Relaxed structures from a DFT study of CCC adsorbed on Al/Sc-terminated Al3Sc(111)

They can include metastable forms and reference structures, such as a clean host or a free molecule. Learned potentials proposed many of the starting structures, and made any amorphous part.

A slab (Al48C3Sc16), relaxed in rev-vdW-DF2 with the first 32 atoms held:
67
Lattice="11.5808 0 0 -5.7904 10.0292 0 0 0 22.5" pbc="T T F"
Sc 0 0 6
Al 2.895 0 6
Sc 5.79 0 6
Al 8.686 0 6
Al -1.448 2.507 6
Al 1.448 2.507 6
Al 4.343 2.507 6
Al 7.238 2.507 6
Sc -2.895 5.015 6
Al 0 5.015 6
Sc 2.895 5.015 6
Al 5.79 5.015 6
Al -4.343 7.522 6
Al -1.448 7.522 6
Al 1.448 7.522 6
Al 4.343 7.522 6
Al 1.448 0.836 8.364
Al 4.343 0.836 8.364
Al 7.238 0.836 8.364
Al 10.133 0.836 8.364
Sc 0 3.343 8.364
Al 2.895 3.343 8.364
Sc 5.79 3.343 8.364
Al 8.686 3.343 8.364
Al -1.448 5.85 8.364
Al 1.448 5.85 8.364
Al 4.343 5.85 8.364
Al 7.238 5.85 8.364
Sc -2.895 8.358 8.364
Al 0 8.358 8.364
Sc 2.895 8.358 8.364
Al 5.79 8.358 8.364
Al -0.021 1.659 10.745
Sc 2.904 1.667 10.724
Al 5.792 1.683 10.724
Sc 8.667 1.671 10.729
Al 1.448 4.203 10.746
Sc -0.009 6.703 10.729
Sc 5.78 6.692 10.684
Al -1.456 9.186 10.724
Al -1.428 4.168 10.767
Al 4.359 4.165 10.812
Al 7.197 4.166 10.754
Al -2.905 6.728 10.754
Al 2.897 6.709 10.814
Al -4.323 9.186 10.812
Al 1.484 9.172 10.764
Al 4.324 9.181 10.814
Sc 5.782 0.005 13.022
Sc 8.655 5.032 13.034
Al 1.27 2.61 13.052
Sc 0.041 0.043 13.22
Al 10.062 2.572 13.209
Al -0.092 5.044 13.209
Sc 2.878 4.958 13.221
Al 5.81 5.041 13.191
Al 7.225 7.492 13.191
Al 4.41 2.51 13.252
Al 7.181 2.527 13.254
Al 4.328 7.53 13.269
Al -1.493 7.561 13.254
Al 1.455 7.559 13.261
Al -2.864 9.969 13.252
Al 2.868 10.004 13.26
C 1.557 0.956 14.497
C 2.845 3.189 14.497
C 2.278 2.028 14.81

A slab (Al48C3Sc16), relaxed in rev-vdW-DF2 with the first 32 atoms held:
67
Lattice="11.5808 0 0 -5.7904 10.0292 0 0 0 22.5" pbc="T T F"
Sc 0 0 6
Al 2.895 0 6
Sc 5.79 0 6
Al 8.686 0 6
Al -1.448 2.507 6
Al 1.448 2.507 6
Al 4.343 2.507 6
Al 7.238 2.507 6
Sc -2.895 5.015 6
Al 0 5.015 6
Sc 2.895 5.015 6
Al 5.79 5.015 6
Al -4.343 7.522 6
Al -1.448 7.522 6
Al 1.448 7.522 6
Al 4.343 7.522 6
Al 1.448 0.836 8.364
Al 4.343 0.836 8.364
Al 7.238 0.836 8.364
Al 10.133 0.836 8.364
Sc 0 3.343 8.364
Al 2.895 3.343 8.364
Sc 5.79 3.343 8.364
Al 8.686 3.343 8.364
Al -1.448 5.85 8.364
Al 1.448 5.85 8.364
Al 4.343 5.85 8.364
Al 7.238 5.85 8.364
Sc -2.895 8.358 8.364
Al 0 8.358 8.364
Sc 2.895 8.358 8.364
Al 5.79 8.358 8.364
Al 5.793 1.679 10.736
Al 1.387 4.149 10.727
Al -1.426 4.169 10.74
Al 7.232 4.173 10.736
Sc -0.011 6.693 10.698
Al 2.891 6.753 10.727
Al 1.467 9.18 10.739
Al -0.014 1.688 10.756
Sc 2.877 1.678 10.78
Sc 8.68 1.675 10.805
Al 4.399 4.146 10.786
Al -2.907 6.727 10.757
Sc 5.775 6.699 10.781
Al -4.336 9.189 10.78
Al -1.489 9.183 10.757
Al 4.321 9.197 10.756
Sc 2.833 5.05 12.91
Sc -2.872 5.007 13.027
Sc 0.019 10.013 13.027
Al -0.049 5.016 13.145
Al 1.422 7.564 13.146
Sc -5.786 10.027 13.092
Al -4.297 7.551 13.238
Al -2.897 9.975 13.238
Al 4.377 2.377 13.28
Al -1.358 2.534 13.297
Al 7.184 2.539 13.259
Al 5.921 5.052 13.281
Al -1.467 7.533 13.26
Al 2.917 9.939 13.297
Al 1.495 2.498 13.65
Al 4.374 7.486 13.649
C 3.092 3.398 14.535
C 4.392 5.653 14.535
C 3.77 4.51 14.824

A slab (Al48C3Sc16), relaxed in rev-vdW-DF2 with the first 32 atoms held:
67
Lattice="11.5808 0 0 -5.7904 10.0292 0 0 0 22.5" pbc="T T F"
Sc 0 0 6
Al 2.895 0 6
Sc 5.79 0 6
Al 8.686 0 6
Al -1.448 2.507 6
Al 1.448 2.507 6
Al 4.343 2.507 6
Al 7.238 2.507 6
Sc -2.895 5.015 6
Al 0 5.015 6
Sc 2.895 5.015 6
Al 5.79 5.015 6
Al -4.343 7.522 6
Al -1.448 7.522 6
Al 1.448 7.522 6
Al 4.343 7.522 6
Al 1.448 0.836 8.364
Al 4.343 0.836 8.364
Al 7.238 0.836 8.364
Al 10.133 0.836 8.364
Sc 0 3.343 8.364
Al 2.895 3.343 8.364
Sc 5.79 3.343 8.364
Al 8.686 3.343 8.364
Al -1.448 5.85 8.364
Al 1.448 5.85 8.364
Al 4.343 5.85 8.364
Al 7.238 5.85 8.364
Sc -2.895 8.358 8.364
Al 0 8.358 8.364
Sc 2.895 8.358 8.364
Al 5.79 8.358 8.364
Al -0.03 1.699 10.738
Sc 2.885 1.677 10.742
Sc 8.685 1.665 10.742
Al 1.409 4.191 10.738
Sc 0.005 6.69 10.742
Sc 5.8 6.681 10.731
Al 1.464 9.184 10.742
Al 5.788 1.708 10.759
Al -1.427 4.167 10.762
Al 4.346 4.185 10.768
Al 7.2 4.156 10.771
Al -2.894 6.73 10.771
Al 2.907 6.722 10.773
Al -4.347 9.187 10.768
Al -1.48 9.177 10.759
Al 4.318 9.165 10.773
Sc 5.786 0.002 13.039
Sc 8.634 5.044 13.042
Al 1.616 2.41 13.072
Sc -0.038 0.069 13.166
Al 4.447 2.523 13.188
Al 9.966 2.566 13.247
Sc 2.816 5.013 13.167
Al -0.134 5.13 13.248
Al 1.476 7.603 13.154
Al -2.857 9.931 13.188
Al 2.839 9.964 13.154
Al 7.202 2.541 13.301
Al 5.762 5.021 13.29
Al -1.494 7.536 13.301
Al 4.306 7.543 13.29
Al 7.219 7.543 13.29
C -0.034 1.869 14.412
C 1.259 4.109 14.412
C 0.503 3.052 14.704

A slab (Al48C3Sc16), relaxed in rev-vdW-DF2 with the first 32 atoms held:
67
Lattice="11.5808 0 0 -5.7904 10.0292 0 0 0 22.5" pbc="T T F"
Sc 0 0 6
Al 2.895 0 6
Sc 5.79 0 6
Al 8.686 0 6
Al -1.448 2.507 6
Al 1.448 2.507 6
Al 4.343 2.507 6
Al 7.238 2.507 6
Sc -2.895 5.015 6
Al 0 5.015 6
Sc 2.895 5.015 6
Al 5.79 5.015 6
Al -4.343 7.522 6
Al -1.448 7.522 6
Al 1.448 7.522 6
Al 4.343 7.522 6
Al 1.448 0.836 8.364
Al 4.343 0.836 8.364
Al 7.238 0.836 8.364
Al 10.133 0.836 8.364
Sc 0 3.343 8.364
Al 2.895 3.343 8.364
Sc 5.79 3.343 8.364
Al 8.686 3.343 8.364
Al -1.448 5.85 8.364
Al 1.448 5.85 8.364
Al 4.343 5.85 8.364
Al 7.238 5.85 8.364
Sc -2.895 8.358 8.364
Al 0 8.358 8.364
Sc 2.895 8.358 8.364
Al 5.79 8.358 8.364
Al 1.498 9.165 10.646
Al 5.791 1.749 10.716
Al 4.357 4.191 10.73
Al 2.886 6.717 10.738
Sc 5.78 6.692 10.725
Al -4.346 9.176 10.73
Al -1.515 9.154 10.716
Al 4.312 9.187 10.738
Al -0.005 1.709 10.774
Sc 2.908 1.664 10.801
Sc 8.656 1.68 10.808
Al -1.443 4.176 10.81
Al 1.413 4.164 10.774
Al 7.206 4.187 10.764
Al -2.918 6.71 10.764
Sc -0.023 6.707 10.808
Sc 0.092 9.976 12.859
Sc 2.898 5.029 13.036
Sc 5.779 10.02 13.036
Sc 8.675 5.021 13.106
Al 4.33 2.644 13.241
Al 5.794 5.013 13.215
Al -4.34 7.519 13.215
Al 1.562 7.51 13.168
Al 2.963 9.936 13.168
Al -3.02 9.972 13.24
Al -1.436 2.522 13.344
Al 1.435 2.515 13.302
Al -0.007 4.997 13.344
Al 4.347 7.519 13.261
Al 7.213 2.521 13.61
Al -1.472 7.537 13.61
C 5.631 1.596 14.473
C -1.462 9.369 14.473
C 4.935 0.494 14.75
